Relaxed point defects in InGaTeO6 (P-31c)

Each is one defect in a periodic cell, named by the atoms that it adds and removes. Nearby atoms may have rearranged, and its site needn't be the most stable one. Unless it was free, the lattice is the bulk crystal's, which may come from another functional.

Te in place of one O atom (Ga8In8O47Te9, charge +6), loosely relaxed in r2SCAN:
72
Lattice="-5.0809 -8.8003 0 5.0809 -8.8003 0 2.5404 -4.4002 9.194" pbc="T T T"
O 1.496 -2.913 1.041
O -0.833 -10.438 1.11
O -0.706 -4.264 1.095
O -0.861 -15.946 1.225
O 1.644 -11.676 1.234
O 4.305 -10.43 1.172
O 1.915 -8.804 1.204
O -3.271 -8.741 1.195
O 1.683 -14.809 1.258
O -0.693 -13.223 1.299
O -0.83 -7.302 1.308
O 1.647 -6.007 1.261
Ga -2.49 -10.272 2.062
Te 2.614 -7.345 2.125
Ga -0.047 -5.813 2.194
Te 0.038 -11.729 2.265
Ga 2.551 -10.319 2.275
Te -2.509 -7.339 2.286
Ga 0.094 -14.639 2.4
Te 0.012 -2.963 2.371
O -1.604 -11.591 3.236
O -4.032 -10.509 3.285
O 0.88 -10.346 3.29
O -1.875 -8.818 3.299
O -1.614 -5.976 3.323
O 0.752 -4.423 3.303
O 0.967 -16.072 3.381
O 0.737 -13.125 3.404
O 3.517 -11.604 3.382
O 3.396 -8.7 3.386
O 3.376 -6.052 3.467
O 1.273 -7.39 3.613
In 0.299 -17.814 4.469
In -0.212 -8.935 4.535
In 2.548 -13.2 4.623
In -2.515 -12.929 4.552
Te 2.697 -7.372 5.102
O 1.668 -8.858 5.744
O 1.638 -5.88 5.714
O 1.619 -20.351 5.807
O 1.845 -17.619 5.826
O 1.505 -14.752 5.843
O 4.375 -13.269 5.83
O -0.983 -10.403 5.809
O 4.154 -10.256 5.816
O -0.824 -7.24 5.83
O -0.751 -13.269 5.87
O 1.699 -11.565 5.854
Ga 2.537 -16.109 6.841
Te 2.526 -19.062 6.9
Te 5.09 -14.702 6.911
Ga 5.07 -11.765 6.864
Ga 0.044 -11.634 6.88
Te 2.589 -10.238 6.922
Te 0.047 -14.511 7.056
O 3.172 -17.606 7.946
O 0.763 -16.049 7.859
O 3.467 -14.762 7.922
O -1.635 -14.684 7.947
O 5.877 -13.278 7.905
O -1.608 -11.55 7.939
O 0.981 -10.254 7.941
O 3.393 -8.781 7.902
O 0.946 -19.223 7.952
O 0.759 -13.11 8.026
O 3.464 -11.576 7.959
O 0.853 -7.266 7.989
Ga 2.553 -7.348 8.764
In 2.575 -21.816 9.158
In 0.177 -17.702 9.181
In 4.899 -17.658 9.164
In 2.62 -13.197 9.172

Te in place of one O atom (Ga8In8O47Te9, charge +3, atomic moments summing to 0.8 μB), loosely relaxed in r2SCAN:
72
Lattice="-5.0809 -8.8003 0 5.0809 -8.8003 0 2.5404 -4.4002 9.194" pbc="T T T"
O 1.829 -8.806 1.094
O -0.692 -4.295 1.118
O 1.5 -2.918 1.12
O -0.922 -15.958 1.204
O 1.613 -11.69 1.234
O 4.287 -10.484 1.176
O -0.851 -10.435 1.166
O -3.261 -8.742 1.226
O -0.911 -7.262 1.212
O 1.686 -5.952 1.205
O 1.653 -14.814 1.252
O -0.695 -13.207 1.301
Ga -2.513 -10.272 2.121
Te 2.519 -7.38 2.115
Ga 2.535 -10.304 2.2
Te 0.023 -11.734 2.299
Te -2.505 -7.333 2.288
Ga 0.019 -5.905 2.254
Ga 0.047 -14.665 2.375
Te -0.01 -2.989 2.397
O 3.304 -8.793 3.182
O 3.458 -14.763 3.306
O -1.626 -11.613 3.265
O -4.093 -10.481 3.308
O 0.891 -10.361 3.303
O -1.826 -8.795 3.308
O 1.001 -7.304 3.303
O 0.75 -4.426 3.344
O 0.969 -16.07 3.358
O 0.732 -13.148 3.394
O 3.475 -11.64 3.377
O 3.41 -6.071 3.415
In 0.252 -17.791 4.519
In -0.088 -8.832 4.531
In -2.529 -12.996 4.588
In 2.549 -13.218 4.655
Te 3.091 -7.389 5.248
O 1.873 -17.596 5.821
O 1.582 -14.729 5.83
O 4.406 -13.258 5.841
O -0.788 -13.122 5.831
O -3.433 -11.534 5.814
O -0.918 -10.317 5.819
O 1.806 -8.845 5.791
O -0.805 -7.234 5.843
O 1.679 -5.901 5.789
O 1.707 -11.57 5.853
O 4.164 -10.349 5.861
Te 2.568 -19.029 6.876
Ga 2.527 -16.058 6.875
Te 5.14 -14.703 6.906
Te -0.097 -14.646 6.897
Ga 5.091 -11.769 6.904
Ga 0.04 -11.701 6.855
Te 2.583 -10.255 6.935
O 0.976 -19.19 7.933
O 3.202 -17.587 7.949
O 0.857 -16.019 7.94
O 3.519 -14.75 7.93
O 5.881 -13.258 7.929
O 0.685 -13.233 7.917
O -1.597 -11.508 7.942
O 0.974 -10.291 7.946
O 3.396 -8.755 7.907
O 3.444 -11.591 7.985
O 0.835 -7.282 8.03
O -1.668 -14.608 8.142
Ga 2.542 -7.305 8.791
In 2.504 -13.231 9.11
In 2.586 -21.782 9.18
In 0.195 -17.651 9.16
In 4.924 -17.681 9.177

Te in place of one O atom (Ga8In8O47Te9, charge +5, atomic moments summing to 0.8 μB), loosely relaxed in r2SCAN:
72
Lattice="-5.0809 -8.8003 0 5.0809 -8.8003 0 2.5404 -4.4002 9.194" pbc="T T T"
O -0.825 -10.43 1.132
O -0.703 -4.271 1.104
O 1.494 -2.913 1.066
O -0.858 -15.958 1.214
O 1.647 -11.686 1.24
O 4.293 -10.439 1.194
O 1.878 -8.807 1.185
O -3.253 -8.733 1.202
O 1.659 -5.996 1.249
O 1.684 -14.808 1.27
O -0.693 -13.223 1.306
O -0.835 -7.306 1.295
Ga -2.494 -10.276 2.058
Te 2.606 -7.361 2.099
Ga -0.029 -5.826 2.194
Te 0.042 -11.731 2.273
Ga 2.549 -10.318 2.267
Te -2.502 -7.337 2.293
Ga 0.085 -14.644 2.401
Te 0.007 -2.969 2.383
O -1.605 -11.584 3.234
O -4.041 -10.502 3.291
O 0.886 -10.352 3.299
O -1.875 -8.817 3.308
O 3.39 -8.725 3.345
O -1.595 -5.981 3.32
O 0.76 -4.426 3.313
O 0.964 -16.076 3.38
O 0.743 -13.131 3.401
O 3.512 -11.619 3.394
O 3.375 -6.067 3.445
O 1.254 -7.389 3.588
In 0.297 -17.808 4.481
In -0.215 -8.933 4.542
In 2.555 -13.21 4.645
In -2.503 -12.916 4.565
Te 2.685 -7.377 5.092
O 1.649 -5.882 5.719
O 1.616 -20.331 5.809
O 1.847 -17.607 5.836
O 1.614 -14.731 5.83
O 4.399 -13.261 5.836
O -0.782 -13.171 5.818
O 1.707 -11.553 5.848
O -0.973 -10.384 5.824
O 4.152 -10.239 5.826
O 1.645 -8.858 5.756
O -0.81 -7.233 5.842
Te 2.536 -19.049 6.905
Ga 2.536 -16.084 6.873
Te 5.1 -14.696 6.923
Te -0.037 -14.634 6.904
Ga 5.075 -11.757 6.876
Ga 0.036 -11.696 6.868
Te 2.576 -10.233 6.927
O 0.856 -16.026 7.942
O 3.499 -14.758 7.949
O 5.881 -13.268 7.91
O 0.701 -13.216 7.925
O 3.377 -8.768 7.906
O 0.951 -19.215 7.957
O 3.191 -17.601 7.951
O -1.684 -14.641 8.032
O 3.454 -11.578 7.955
O -1.605 -11.525 7.952
O 0.975 -10.287 7.952
O 0.846 -7.273 7.999
Ga 2.547 -7.315 8.77
In 2.601 -21.814 9.15
In 2.534 -13.215 9.111
In 0.194 -17.661 9.157
In 4.91 -17.671 9.165

Te in place of one Ga atom (Ga7In8O48Te9, charge +3), loosely relaxed in r2SCAN:
72
Lattice="-5.0809 -8.8003 0 5.0809 -8.8003 0 2.5404 -4.4002 9.194" pbc="T T T"
O -0.91 -16.005 1.248
O 1.612 -14.786 1.247
O -0.703 -13.207 1.247
O -0.904 -10.374 1.214
O 4.216 -10.379 1.237
O 1.805 -8.795 1.216
O -0.912 -7.237 1.215
O -0.74 -4.363 1.239
O 1.605 -2.858 1.236
O 1.591 -11.676 1.265
O -3.283 -8.74 1.264
O 1.697 -5.982 1.268
Te -0.003 -14.668 2.296
Te 0 -11.623 2.295
Ga -2.577 -10.287 2.296
Ga 2.574 -10.283 2.294
Te -2.444 -7.388 2.294
Te 2.441 -7.39 2.295
Ga 0.002 -5.828 2.298
Te -0.002 -2.934 2.296
O 0.913 -16.005 3.343
O -1.615 -14.784 3.344
O 3.385 -14.785 3.326
O 0.702 -13.21 3.345
O -1.589 -11.673 3.327
O 3.289 -8.738 3.324
O 3.472 -11.659 3.353
O 0.897 -10.371 3.376
O 5.949 -10.381 3.356
O -1.815 -8.795 3.377
O 0.906 -7.239 3.376
O 0.74 -4.358 3.355
In 2.623 -13.183 4.681
In 5.063 -8.89 4.684
In -0.015 -8.806 4.679
In 2.486 -4.32 4.684
O 1.819 -17.625 5.846
O -0.856 -16.027 5.791
O 1.617 -14.747 5.812
O -0.739 -13.247 5.813
O 1.644 -11.632 5.837
O -0.962 -10.371 5.842
O 1.815 -8.853 5.811
O -0.87 -7.191 5.832
O 1.615 -5.942 5.816
O 1.631 -20.366 5.865
O 4.395 -13.216 5.855
O 4.118 -10.392 5.854
Ga 2.551 -7.344 6.835
Te 2.535 -19.051 6.921
Ga 2.556 -16.124 6.892
Te 0.011 -14.679 6.865
Te 5.1 -14.656 6.893
Ga -0.026 -11.749 6.893
Te 2.511 -10.284 6.893
Ga 5.077 -11.719 6.95
O 0.888 -16.012 7.938
O -1.58 -14.804 7.921
O 0.699 -13.247 7.943
O 0.91 -10.361 7.949
O 3.221 -8.838 7.93
O 0.914 -7.186 7.931
O 0.934 -19.128 7.993
O 3.279 -17.626 7.973
O 3.499 -14.758 7.952
O 5.824 -13.23 7.969
O -1.68 -11.616 7.972
O 3.402 -11.602 7.974
In 2.528 -13.211 9.106
In 4.994 -8.769 9.101
In 0.056 -8.737 9.104
In 2.582 -4.486 9.101

Te in place of one Ga atom (Ga7In8O48Te9, charge +1), loosely relaxed in r2SCAN:
72
Lattice="-5.0809 -8.8003 0 5.0809 -8.8003 0 2.5404 -4.4002 9.194" pbc="T T T"
O 1.816 -14.822 1.196
O -0.771 -13.016 1.194
O 1.599 -11.64 1.244
O 4.21 -10.396 1.235
O -0.898 -10.321 1.228
O -3.258 -8.764 1.243
O 1.758 -8.816 1.229
O 4.035 -7.361 1.193
O -0.867 -7.27 1.233
O 1.658 -5.994 1.245
O -0.723 -4.36 1.238
O 1.592 -2.845 1.235
Te -0.007 -14.67 2.286
Te -0.002 -11.606 2.294
Ga -2.568 -10.28 2.296
Ga 2.565 -10.281 2.294
Te -2.429 -7.394 2.296
Te 2.428 -7.4 2.294
Ga 0.002 -5.838 2.3
Te -0.002 -2.934 2.297
O 3.26 -8.767 3.348
O 1.043 -16.147 3.396
O 3.425 -14.796 3.352
O 0.76 -13.029 3.392
O -1.601 -11.636 3.351
O 3.482 -11.648 3.355
O 5.952 -10.396 3.358
O 0.891 -10.323 3.364
O -1.77 -8.814 3.366
O 0.873 -7.265 3.368
O 3.277 -6.024 3.39
O 0.726 -4.355 3.359
In 2.592 -13.182 4.63
In 5.079 -8.859 4.634
In 2.496 -4.354 4.635
In -0.01 -8.806 4.654
O -0.863 -16.019 5.799
O 1.61 -14.744 5.816
O -0.741 -13.238 5.817
O 4.369 -13.224 5.847
O 1.662 -11.615 5.839
O 4.142 -10.37 5.848
O 1.817 -8.841 5.824
O -0.88 -7.21 5.842
O 1.596 -5.948 5.826
O 1.819 -17.642 5.855
O -3.431 -11.593 5.863
O -0.948 -10.364 5.854
Te 2.539 -19.063 6.923
Ga 2.54 -16.134 6.894
Te 0.003 -14.669 6.865
Te 5.082 -14.665 6.892
Ga -0.009 -11.738 6.894
Ga 5.083 -11.728 6.931
Te 2.533 -10.272 6.891
Ga 2.546 -7.334 6.852
O 0.873 -16.004 7.931
O -1.594 -14.776 7.923
O 3.478 -14.758 7.944
O 0.712 -13.239 7.933
O 0.936 -10.354 7.945
O 3.25 -8.828 7.934
O 0.895 -7.203 7.937
O 0.936 -19.137 7.985
O 3.279 -17.634 7.972
O 5.807 -13.244 7.957
O -1.674 -11.623 7.97
O 3.414 -11.605 7.959
In 2.531 -13.204 9.13
In 2.556 -4.466 9.149
In 0.047 -8.762 9.153
In 5.023 -8.771 9.15

Te in place of one Ga atom (Ga7In8O48Te9, charge +2, atomic moments summing to 0.9 μB), loosely relaxed in r2SCAN:
72
Lattice="-5.0809 -8.8003 0 5.0809 -8.8003 0 2.5404 -4.4002 9.194" pbc="T T T"
O 1.71 -14.803 1.224
O -0.737 -13.113 1.223
O 4.213 -10.387 1.236
O -0.901 -10.349 1.219
O 1.783 -8.805 1.22
O -0.891 -7.252 1.221
O 4.106 -7.282 1.224
O -0.733 -4.362 1.239
O 1.599 -2.852 1.236
O 1.595 -11.655 1.253
O -3.27 -8.753 1.252
O 1.676 -5.989 1.255
Te -0.004 -14.669 2.294
Te 0 -11.613 2.295
Ga -2.573 -10.284 2.295
Ga 2.57 -10.282 2.294
Te -2.435 -7.392 2.294
Te 2.432 -7.396 2.295
Ga 0.002 -5.833 2.298
Te -0.002 -2.934 2.297
O 3.406 -14.792 3.339
O -1.595 -11.653 3.339
O 3.273 -8.754 3.337
O 0.978 -16.078 3.368
O 0.734 -13.119 3.367
O 3.477 -11.654 3.354
O 5.95 -10.388 3.356
O 0.895 -10.347 3.372
O -1.793 -8.805 3.372
O 0.889 -7.252 3.373
O 3.37 -6.004 3.366
O 0.733 -4.357 3.357
In 2.607 -13.184 4.654
In 5.07 -8.873 4.657
In -0.012 -8.805 4.665
In 2.492 -4.338 4.659
O 1.819 -17.634 5.85
O -0.86 -16.024 5.796
O 1.614 -14.747 5.814
O -0.739 -13.242 5.815
O 4.382 -13.22 5.85
O 1.653 -11.624 5.838
O -0.955 -10.366 5.848
O 1.815 -8.847 5.819
O -0.874 -7.201 5.838
O 1.606 -5.945 5.821
O -3.439 -11.58 5.863
O 4.13 -10.38 5.851
Ga 2.549 -7.339 6.844
Te 2.537 -19.058 6.923
Ga 2.547 -16.13 6.893
Te 0.007 -14.675 6.864
Te 5.092 -14.661 6.892
Ga -0.018 -11.744 6.893
Ga 5.08 -11.723 6.939
Te 2.523 -10.277 6.892
O 0.88 -16.009 7.936
O -1.587 -14.789 7.923
O 3.489 -14.757 7.947
O 0.707 -13.244 7.938
O 0.923 -10.357 7.947
O 3.236 -8.833 7.933
O 0.904 -7.194 7.934
O 0.935 -19.133 7.989
O 3.279 -17.629 7.972
O 5.816 -13.237 7.963
O -1.676 -11.62 7.971
O 3.408 -11.604 7.966
In 2.53 -13.208 9.119
In 5.009 -8.772 9.127
In 0.049 -8.749 9.13
In 2.569 -4.474 9.126

Te in place of one In atom (Ga8In7O48Te9, charge +3), loosely relaxed in r2SCAN:
72
Lattice="-5.0809 -8.8003 0 5.0809 -8.8003 0 2.5404 -4.4002 9.194" pbc="T T T"
O 4.291 -10.244 1.125
O -3.438 -8.764 1.131
O 4.229 -7.398 1.124
O 1.652 -14.787 1.216
O -0.727 -13.179 1.234
O 1.612 -11.643 1.231
O -0.885 -10.389 1.229
O 1.82 -8.781 1.207
O -0.976 -7.252 1.224
O 1.686 -6.019 1.221
O -0.706 -4.334 1.217
O 1.618 -2.841 1.209
Ga 0.024 -14.642 2.29
Te 0 -11.737 2.29
Ga -2.527 -10.302 2.286
Ga 2.506 -10.262 2.286
Te 2.503 -7.372 2.291
Te -2.553 -7.284 2.3
Ga 0 -5.87 2.279
Te 0.054 -2.949 2.289
O 0.916 -16.057 3.324
O 3.416 -14.761 3.35
O 3.511 -11.594 3.274
O 5.96 -10.373 3.316
O -1.875 -8.772 3.283
O 3.286 -8.776 3.316
O 0.919 -7.266 3.342
O 3.451 -6.048 3.283
O 0.748 -4.377 3.347
O 0.741 -13.158 3.353
O -1.6 -11.66 3.358
O 0.86 -10.382 3.351
In -2.522 -13.211 4.581
In 2.557 -13.175 4.59
In -0.013 -8.832 4.594
In 5.067 -8.796 4.604
O 1.796 -17.63 5.838
O 1.625 -14.74 5.843
O 1.685 -11.623 5.832
O 4.143 -10.345 5.828
O 1.802 -8.848 5.832
O -0.872 -7.246 5.836
O -0.907 -15.958 5.902
O -0.742 -13.23 5.87
O 4.418 -13.234 5.902
O -3.417 -11.634 5.869
O -0.967 -10.412 5.91
O 1.627 -5.949 5.86
Te 2.49 -19.058 6.895
Ga 2.544 -16.136 6.904
Te 5.097 -14.722 6.885
Te 0.041 -14.635 6.894
Ga 0.038 -11.744 6.896
Ga 5.071 -11.704 6.899
Te 2.543 -10.269 6.896
Ga 2.521 -7.365 6.893
O 0.927 -19.166 7.977
O 3.249 -17.672 7.968
O 0.859 -15.987 7.965
O 3.52 -14.755 7.96
O 0.724 -13.224 7.977
O 3.428 -11.618 7.956
O 0.931 -10.364 7.953
O 3.27 -8.827 7.951
O 0.893 -7.219 7.969
O -1.684 -14.609 8.06
O 5.981 -13.241 8.054
O -1.748 -11.762 8.06
In 2.542 -13.203 9.189
In 0.002 -8.803 9.189
In 5.082 -8.803 9.189
Te 2.542 -4.404 9.188

Te in place of one In atom (Ga8In7O48Te9, charge +1), loosely relaxed in r2SCAN:
72
Lattice="-5.0809 -8.8003 0 5.0809 -8.8003 0 2.5404 -4.4002 9.194" pbc="T T T"
O 1.663 -14.794 1.241
O -0.726 -13.172 1.24
O 1.609 -11.65 1.239
O -0.879 -10.39 1.238
O 4.213 -10.383 1.235
O -3.282 -8.762 1.232
O 1.821 -8.767 1.237
O -0.943 -7.255 1.238
O 4.152 -7.262 1.236
O 1.671 -5.994 1.237
O -0.725 -4.362 1.24
O 1.601 -2.845 1.236
Ga 0.009 -14.653 2.314
Te 0.003 -11.736 2.291
Ga -2.53 -10.285 2.311
Ga 2.525 -10.27 2.311
Te -2.53 -7.316 2.315
Te 2.522 -7.337 2.311
Ga 0.001 -5.871 2.285
Te 0.013 -2.952 2.312
O 0.934 -16.055 3.346
O 3.485 -11.641 3.348
O 5.955 -10.385 3.345
O -1.821 -8.771 3.345
O 3.274 -8.767 3.345
O 3.423 -6 3.349
O 3.424 -14.778 3.359
O 0.735 -13.159 3.357
O -1.598 -11.658 3.355
O 0.868 -10.39 3.354
O 0.926 -7.253 3.358
O 0.739 -4.378 3.355
In -2.532 -13.205 4.591
In 2.547 -13.191 4.593
In -0.002 -8.815 4.594
In 5.075 -8.802 4.594
O 1.807 -17.631 5.827
O -0.879 -16.007 5.834
O 1.617 -14.754 5.826
O -0.732 -13.239 5.84
O 4.363 -13.238 5.834
O -3.41 -11.622 5.841
O 1.674 -11.615 5.83
O -0.943 -10.367 5.839
O 4.143 -10.348 5.831
O 1.809 -8.847 5.828
O -0.877 -7.229 5.827
O 1.611 -5.95 5.838
Te 2.529 -19.055 6.877
Ga 2.544 -16.137 6.896
Te 0.022 -14.669 6.873
Te 5.076 -14.686 6.87
Ga 0.019 -11.738 6.874
Ga 5.073 -11.724 6.874
Te 2.542 -10.269 6.894
Ga 2.535 -7.351 6.873
O 0.941 -19.161 7.95
O 3.269 -17.645 7.946
O 0.874 -16.014 7.944
O 3.485 -14.754 7.943
O -1.602 -14.748 7.95
O 0.725 -13.24 7.948
O 5.814 -13.24 7.949
O 3.42 -11.617 7.946
O 0.934 -10.357 7.945
O 3.27 -8.834 7.946
O 0.881 -7.21 7.946
O -1.667 -11.624 7.956
Te -2.536 -13.2 9.192
In 2.544 -13.204 9.189
In 0.002 -8.802 9.188
In 5.083 -8.802 9.189

In in place of one O atom (Ga8In9O47Te8, charge +1), loosely relaxed in r2SCAN:
72
Lattice="-5.0809 -8.8003 0 5.0809 -8.8003 0 2.5404 -4.4002 9.194" pbc="T T T"
In 0.03 -17.386 0.001
O 1.797 -8.779 1.081
O -0.688 -4.256 1.121
O 1.5 -2.888 1.148
O -0.94 -15.962 1.21
O 1.643 -14.798 1.23
O 1.6 -11.691 1.226
O 4.261 -10.46 1.189
O -0.859 -10.416 1.184
O -3.256 -8.731 1.226
O -0.918 -7.232 1.185
O 1.681 -5.932 1.196
O -0.704 -13.212 1.295
Te 2.492 -7.364 2.148
Ga 2.503 -10.283 2.193
Ga -2.518 -10.245 2.163
Ga 0.018 -5.87 2.231
Te 0.005 -11.74 2.295
Te -2.496 -7.307 2.27
Ga 0.018 -14.675 2.386
Te -0.012 -2.935 2.422
O 3.213 -8.788 3.179
O 1.004 -16.033 3.338
O 3.464 -14.722 3.278
O -1.645 -11.621 3.267
O -4.129 -10.397 3.337
O 0.871 -10.379 3.301
O -1.799 -8.764 3.302
O 0.947 -7.276 3.286
O 0.741 -4.389 3.342
O 0.728 -13.15 3.382
O 3.454 -11.636 3.371
O 3.364 -6.077 3.405
In -0.054 -8.835 4.549
In 0.184 -17.665 4.621
In -2.519 -13.055 4.606
In 2.557 -13.229 4.659
In 3.144 -7.429 5.302
O 1.692 -5.924 5.744
O 1.928 -17.602 5.819
O 4.431 -13.277 5.822
O -0.775 -13.111 5.804
O -3.433 -11.549 5.806
O -0.913 -10.336 5.811
O 1.752 -8.938 5.756
O -0.781 -7.241 5.834
O 1.675 -14.732 5.85
O 1.697 -11.631 5.86
O 4.143 -10.424 5.864
Ga 0.028 -11.729 6.85
Te 2.577 -19.047 6.862
Ga 2.58 -16.072 6.902
Te -0.064 -14.69 6.883
Te 5.201 -14.712 6.862
Ga 5.076 -11.775 6.905
Te 2.554 -10.255 6.896
O 0.984 -19.197 7.926
O 3.584 -14.756 7.927
O 5.888 -13.26 7.913
O 0.692 -13.245 7.924
O -1.607 -11.528 7.944
O 3.385 -8.779 7.925
O 3.241 -17.619 7.95
O 0.958 -16.042 8.007
O 3.422 -11.596 7.982
O 0.964 -10.323 7.954
O 0.857 -7.294 8.016
O -1.71 -14.597 8.173
Ga 2.553 -7.31 8.797
In 0.193 -17.653 9.139
In 2.514 -13.236 9.083
In 4.944 -17.684 9.171

In in place of one O atom (Ga8In9O47Te8, charge +3), loosely relaxed in r2SCAN:
72
Lattice="-5.0809 -8.8003 0 5.0809 -8.8003 0 2.5404 -4.4002 9.194" pbc="T T T"
O -0.827 -10.433 1.144
O -0.695 -4.288 1.1
O 1.497 -2.914 1.08
O 1.644 -11.691 1.246
O 4.29 -10.45 1.19
O 1.886 -8.798 1.194
O -3.275 -8.749 1.214
O -0.904 -7.269 1.206
O 1.707 -5.973 1.241
O -0.907 -15.983 1.27
O 1.644 -14.822 1.259
O -0.685 -13.22 1.291
Ga -2.49 -10.276 2.096
Te 2.551 -7.359 2.226
Te 0.037 -11.74 2.282
Ga 2.548 -10.293 2.271
Te -2.505 -7.342 2.278
Ga 0.025 -5.921 2.256
Ga 0.04 -14.668 2.408
Te -0.004 -2.989 2.375
O -1.621 -11.625 3.24
O 3.452 -14.765 3.295
O -4.066 -10.498 3.288
O 0.888 -10.375 3.312
O -1.821 -8.802 3.297
O 0.997 -7.295 3.348
O 0.741 -4.424 3.322
O 0.972 -16.087 3.378
O 0.737 -13.15 3.397
O 3.501 -11.627 3.386
O 3.341 -8.738 3.385
O 3.402 -6.077 3.495
In 0.262 -17.8 4.477
In -0.079 -8.84 4.549
In 2.549 -13.225 4.647
In -2.537 -13.002 4.576
In 3.012 -7.302 5.377
O 1.764 -8.884 5.741
O 1.617 -5.82 5.74
O 1.848 -17.596 5.822
O 1.579 -14.757 5.814
O -0.777 -13.184 5.824
O 4.378 -13.23 5.838
O 1.707 -11.595 5.847
O -3.447 -11.526 5.794
O -0.932 -10.349 5.806
O 4.175 -10.258 5.834
O -0.818 -7.214 5.835
Te -0.086 -14.701 6.85
Te 2.563 -19.038 6.864
Ga 2.55 -16.064 6.879
Te 5.152 -14.677 6.875
Ga 0.038 -11.731 6.861
Ga 5.076 -11.737 6.884
Te 2.55 -10.213 6.882
O 0.985 -19.204 7.942
O 3.208 -17.595 7.937
O 0.838 -16.039 7.92
O 3.525 -14.737 7.923
O 0.694 -13.278 7.893
O 5.857 -13.236 7.931
O -1.607 -11.529 7.931
O 3.439 -11.546 7.947
O 0.961 -10.304 7.938
O 3.382 -8.755 7.896
O 0.846 -7.265 8.003
O -1.673 -14.627 8.061
Ga 2.543 -7.312 8.777
In 2.544 -13.209 9.099
In 2.563 -21.789 9.166
In 0.18 -17.685 9.163
In 4.926 -17.683 9.17

In in place of one O atom (Ga8In9O47Te8, charge +5), loosely relaxed in r2SCAN:
72
Lattice="-5.0809 -8.8003 0 5.0809 -8.8003 0 2.5404 -4.4002 9.194" pbc="T T T"
O 1.512 -2.921 1.04
O -0.823 -10.435 1.117
O -0.68 -4.293 1.081
O 1.651 -11.687 1.233
O 4.317 -10.452 1.158
O -3.292 -8.751 1.198
O 1.942 -8.815 1.196
O 1.685 -5.99 1.242
O -0.875 -15.956 1.257
O 1.653 -14.812 1.262
O -0.691 -13.229 1.295
O -0.871 -7.281 1.264
Ga -2.489 -10.281 2.066
Te 2.589 -7.348 2.168
Te 0.042 -11.741 2.26
Ga 2.564 -10.317 2.278
Te -2.515 -7.341 2.271
Ga 0.013 -5.919 2.296
Ga 0.069 -14.655 2.428
Te 0.015 -3.004 2.351
O -1.603 -11.611 3.238
O 3.441 -14.776 3.321
O -4.042 -10.529 3.267
O 0.89 -10.371 3.291
O -1.869 -8.821 3.286
O 0.76 -4.433 3.315
O 0.97 -16.088 3.388
O 0.735 -13.134 3.408
O 3.523 -11.621 3.369
O 3.36 -8.713 3.402
O 1.052 -7.326 3.382
O 3.41 -6.08 3.526
In 0.278 -17.836 4.442
In -0.18 -8.927 4.52
In 2.551 -13.202 4.621
In -2.507 -12.96 4.577
In 2.54 -7.355 5.071
O 1.623 -20.332 5.802
O 1.843 -17.605 5.815
O 4.364 -13.231 5.837
O -0.977 -10.405 5.798
O 4.163 -10.256 5.802
O 1.649 -8.986 5.758
O -0.795 -7.212 5.811
O 1.648 -5.721 5.811
O 1.51 -14.756 5.851
O -0.723 -13.271 5.898
O 1.708 -11.627 5.884
Ga 2.576 -16.097 6.829
Te 2.534 -19.048 6.887
Te 5.128 -14.664 6.896
Ga 5.069 -11.736 6.866
Ga 0.047 -11.63 6.891
Te 2.571 -10.224 6.893
Te 0.082 -14.498 7.096
O 3.408 -8.735 7.828
O 0.962 -19.201 7.948
O 3.204 -17.599 7.926
O 0.794 -16.048 7.874
O 3.486 -14.743 7.907
O -1.614 -11.547 7.934
O -1.61 -14.682 7.959
O 5.831 -13.229 7.958
O 3.472 -11.532 7.964
O 0.985 -10.284 7.967
O 0.852 -7.253 7.984
O 0.779 -13.1 8.068
Ga 2.549 -7.348 8.753
In 2.548 -21.808 9.162
In 0.16 -17.708 9.183
In 4.927 -17.671 9.171
In 2.659 -13.176 9.182

In in place of one O atom (Ga8In9O47Te8, charge -1), loosely relaxed in r2SCAN:
72
Lattice="-5.0809 -8.8003 0 5.0809 -8.8003 0 2.5404 -4.4002 9.194" pbc="T T T"
In -0.044 -17.49 0.018
In 2.478 -13.28 0.031
O 1.717 -8.783 1.072
O 1.642 -14.802 1.223
O 1.553 -11.676 1.232
O -0.884 -10.409 1.204
O 4.223 -10.402 1.243
O -3.276 -8.743 1.225
O -0.938 -7.256 1.221
O 4.108 -7.161 1.169
O 1.613 -5.91 1.161
O -0.722 -4.391 1.232
O 1.595 -2.924 1.243
O -0.751 -13.185 1.286
Te 2.437 -7.338 2.062
Ga -2.541 -10.278 2.178
Ga 2.502 -10.299 2.183
Ga -0.007 -14.676 2.313
Te -0.023 -11.734 2.308
Te -2.528 -7.332 2.278
Ga -0.023 -5.863 2.312
Te -0.017 -2.972 2.29
O 3.139 -8.751 3.115
O 0.959 -16.042 3.304
O 3.412 -14.775 3.326
O 0.716 -13.17 3.349
O -1.625 -11.628 3.335
O 3.459 -11.635 3.32
O 0.853 -10.368 3.315
O -1.849 -8.797 3.316
O 0.943 -7.252 3.295
O 3.35 -6.063 3.315
O 0.952 -1.678 3.307
O 0.729 -4.385 3.385
In 0.338 -17.818 4.606
In 2.511 -13.175 4.608
In -0.09 -8.833 4.587
In -2.524 -13.118 4.657
In 3.358 -7.573 4.984
O 1.678 -14.728 5.812
O -0.718 -13.076 5.764
O 4.22 -13.074 5.826
O 1.65 -11.575 5.816
O 1.771 -8.87 5.764
O -0.982 -7.333 5.766
O 1.934 -17.667 5.872
O -3.434 -11.563 5.852
O 4.131 -10.402 5.878
O -0.938 -10.349 5.86
O 2.265 -6.132 5.91
Te -0.025 -14.676 6.819
Te 5.033 -14.634 6.772
Ga 2.551 -16.121 6.908
Ga 0.016 -11.722 6.862
Te 2.526 -10.247 6.869
Te 2.573 -19.078 6.952
Ga 5.05 -11.729 6.965
Ga 2.42 -7.105 7.672
O 3.463 -14.727 7.905
O 0.71 -13.235 7.887
O 0.947 -10.33 7.939
O 3.327 -8.741 7.864
O 0.937 -19.11 7.952
O 3.252 -17.652 8.009
O 0.964 -16.024 7.988
O 5.826 -13.11 8.01
O -1.621 -11.59 7.984
O 3.364 -11.535 8.013
O 0.722 -7.307 8.16
O -1.548 -14.635 8.305
In 0.079 -17.544 9.146
In 2.465 -13.223 9.08
